Relaxed surfaces of CoPd2 (I4/mmm)

Miller indices refer to the conventional cell with roughly a = 2.7 Å, c = 11.3 Å. A slab's termination, or an adsorbate's site, needn't be the most stable one. Unless it was free, the lattice is the bulk crystal's, which may come from another functional.

A (001) slab (2 Co and 4 Pd atoms, net moment 5.5 μB), relaxed in RPBE:
6
Lattice="2.7554 0 0 0 2.7554 0 0 0 23.5612" pbc="T T F"
Pd 0 0 7.163
Co 1.378 1.378 8.92
Pd 0 0 10.724
Pd 1.378 1.378 12.837
Co 0 0 14.641
Pd 1.378 1.378 16.398

A (001) slab with O added as an adsorbate (10 Co, 1 O and 20 Pd atoms, net moment 27.2 μB), relaxed in RPBE with the first 15 atoms held:
31
Lattice="2.7554 5.5108 0 -5.5108 2.7554 0 0 0 23.5612" pbc="T T F"
Pd 0 0 5.913
Pd -2.755 2.755 5.913
Pd 0 2.755 5.913
Pd -2.755 5.511 5.913
Pd 0 5.511 5.913
Co -1.378 1.378 7.67
Co -4.133 4.133 7.67
Co -1.378 4.133 7.67
Co 1.378 4.133 7.67
Co -1.378 6.889 7.67
Pd 0 0 9.474
Pd -2.755 2.755 9.474
Pd 0 2.755 9.474
Pd -2.755 5.511 9.474
Pd 0 5.511 9.474
Pd -1.378 1.374 11.59
Pd -4.132 4.139 11.588
Pd -1.373 4.133 11.588
Pd 1.379 4.134 11.607
Pd -1.381 6.89 11.589
Co -2.755 2.758 13.334
Co -0.013 0.033 13.4
Co 0.017 2.724 13.401
Co -2.721 5.527 13.401
Co -0.033 5.495 13.4
Pd 1.38 4.135 15.126
Pd -1.389 1.384 15.187
Pd -4.119 4.129 15.19
Pd -1.383 4.121 15.19
Pd -1.369 6.903 15.188
O -2.752 2.754 16.225
